Relaxed surfaces of SmPt4B (P6/mmm)

Miller indices refer to the conventional cell with roughly a = 5.5 Å, c = 7.4 Å. A slab's termination, or an adsorbate's site, needn't be the most stable one. Unless it was free, the lattice is the bulk crystal's, which may come from another functional.

A (0001) slab (4 B, 16 Pt and 4 Sm atoms), relaxed in r2SCAN with the first 9 atoms held:
24
Lattice="5.4341 0 0 -2.7171 4.7061 0 0 0 28.4652" pbc="T T F"
Sm 0 0 13.084
Pt 2.717 1.569 13.084
Pt 0 3.137 13.084
Pt 2.717 0 15.381
Pt -1.359 2.353 15.381
Pt 1.359 2.353 15.381
Sm 0 0 16.91
B 2.717 1.569 16.91
B 0 3.137 16.91
Pt 2.717 0 7.749
Pt -1.359 2.353 7.749
Pt 1.359 2.353 7.749
Sm 0 0 9.119
B 2.717 1.569 9.248
B 0 3.137 9.248
Pt 2.717 0 10.807
Pt -1.359 2.353 10.807
Pt 1.359 2.353 10.807
Pt 2.717 0 18.442
Pt -1.359 2.353 18.442
Pt 1.359 2.353 18.442
Sm 0 0 20.58
Pt 2.717 1.569 20.753
Pt 0 3.137 20.753

A (10-10) slab (6 B, 24 Pt and 6 Sm atoms), relaxed in r2SCAN with the first 12 atoms held:
36
Lattice="5.4341 0 0 0 7.6513 0 0 0 28.0096" pbc="T T F"
Pt 0 0 12.436
B 0 3.826 12.436
Pt 1.359 2.297 13.22
Pt 4.076 2.297 13.22
Pt 1.359 5.354 13.22
Pt 4.076 5.354 13.22
Pt 2.717 0 14.005
B 2.717 3.826 14.005
Sm 0 0 15.573
Pt 2.717 2.297 15.573
Sm 0 3.826 15.573
Pt 2.717 5.354 15.573
B 2.717 3.826 7.853
Pt 2.717 0 8.468
Pt 1.382 2.374 8.455
Pt 4.052 2.374 8.455
Pt 1.382 5.277 8.455
Pt 4.052 5.277 8.455
Pt 0 0 8.909
B 0 3.826 9.245
Pt 0 2.278 10.846
Sm 2.717 3.826 10.818
Pt 0 5.373 10.846
Sm 2.717 0 11.143
Pt 2.717 0 17.037
B 2.717 3.826 17.202
Pt 1.352 2.292 17.95
Pt 4.082 2.292 17.95
Pt 1.352 5.359 17.95
Pt 4.082 5.359 17.95
Pt 0 0 18.938
B 0 3.826 18.884
Sm 2.717 0 19.791
Sm 2.717 3.826 20.252
Pt 0 2.403 20.388
Pt 0 5.249 20.388

A (10-11) slab (12 B, 48 Pt and 12 Sm atoms), relaxed in r2SCAN:
72
Lattice="5.4341 0 0 0 17.9655 0 0 0 27.4856" pbc="T T F"
Sm 0 17.588 8.205
B 2.717 4.166 8.377
B 0 13.295 8.459
Pt 1.326 5.728 8.612
Pt 4.108 5.728 8.612
Pt 1.417 14.836 8.688
Pt 4.017 14.836 8.688
Pt 2.717 2.172 8.817
Pt 0 11.292 8.895
Pt 2.717 17.19 8.978
Sm 2.717 12.252 9.53
Sm 0 3.34 9.569
Pt 0 7.871 9.567
Pt 2.717 7.596 10.051
Pt 2.717 4.655 10.609
Pt 0 13.619 10.617
Pt 0 16.309 10.616
Pt 1.366 0.785 10.859
Pt 4.068 0.785 10.859
B 2.717 2.502 10.941
Pt 1.36 9.81 10.939
Pt 4.074 9.81 10.939
B 0 11.474 11.014
Sm 2.717 15.418 11.718
Sm 0 6.37 11.897
B 0 1.621 12.318
Pt 1.358 3.303 12.483
Pt 4.077 3.303 12.483
B 2.717 10.597 12.475
Pt 1.365 12.298 12.524
Pt 4.069 12.298 12.524
Pt 2.717 8.425 12.882
Pt 0 17.536 12.997
Pt 0 14.725 13.108
Pt 2.717 5.648 13.167
Sm 2.717 0.793 13.743
Sm 0 9.776 13.743
Pt 2.717 13.903 14.318
Pt 0 4.827 14.378
Pt 0 2.016 14.489
Pt 2.717 11.127 14.604
Pt 1.365 7.254 14.962
Pt 4.069 7.254 14.962
B 2.717 8.954 15.011
Pt 1.358 16.248 15.002
Pt 4.077 16.248 15.002
B 0 17.931 15.168
Sm 0 13.182 15.588
Sm 2.717 4.134 15.768
B 0 8.078 16.471
Pt 1.36 9.742 16.546
Pt 4.074 9.742 16.546
B 2.717 17.05 16.545
Pt 1.366 0.801 16.627
Pt 4.068 0.801 16.627
Pt 0 3.242 16.87
Pt 0 5.933 16.869
Pt 2.717 14.897 16.877
Pt 2.717 11.955 17.435
Pt 0 11.681 17.919
Sm 0 16.212 17.916
Sm 2.717 7.299 17.956
Pt 2.717 2.362 18.508
Pt 0 8.26 18.591
Pt 2.717 17.379 18.669
Pt 1.417 4.716 18.798
Pt 4.017 4.716 18.798
Pt 1.326 13.824 18.873
Pt 4.108 13.824 18.873
B 0 6.257 19.027
B 2.717 15.385 19.109
Sm 0 1.964 19.281

A (10-12) slab (8 B, 32 Pt and 8 Sm atoms), relaxed in r2SCAN:
48
Lattice="5.4341 0 0 0 12.1298 0 0 0 26.7374" pbc="T T F"
Pt 2.717 1.742 7.83
B 2.717 3.781 8.069
Pt 0 9.448 8.179
Sm 0 2.462 8.739
Pt 1.297 5.16 8.758
Pt 4.137 5.16 8.758
Pt 1.361 11.706 9.141
Pt 4.073 11.706 9.141
Sm 2.717 8.298 9.159
B 2.717 1.121 9.818
Pt 0 7.284 9.79
Pt 2.717 3.435 10.22
B 0 0.028 10.775
Pt 0 9.978 10.775
Pt 2.717 6.015 10.987
Pt 1.353 1.563 11.508
Pt 4.081 1.563 11.508
Sm 0 4.798 11.846
Sm 2.717 10.938 11.847
Pt 1.353 8.08 12.195
Pt 4.081 8.08 12.195
B 0 9.673 12.9
Pt 2.717 3.544 12.978
Pt 0 11.864 12.999
Pt 2.717 6.267 13.738
Pt 0 2.457 13.759
B 2.717 8.458 13.837
Pt 1.364 10.051 14.542
Pt 4.07 10.051 14.542
Sm 2.717 1.203 14.892
Sm 0 7.193 14.89
Pt 1.364 4.438 15.23
Pt 4.07 4.438 15.23
Pt 0 12.115 15.75
B 2.717 5.973 15.963
Pt 2.717 8.153 15.963
Pt 0 2.566 16.517
B 0 4.88 16.919
Pt 2.717 10.847 16.948
Pt 1.356 6.425 17.597
Pt 4.078 6.425 17.597
Sm 0 9.833 17.578
Pt 1.42 0.841 17.98
Pt 4.015 0.841 17.98
Sm 2.717 3.539 17.998
Pt 2.717 8.683 18.558
B 0 2.22 18.669
Pt 0 4.259 18.907
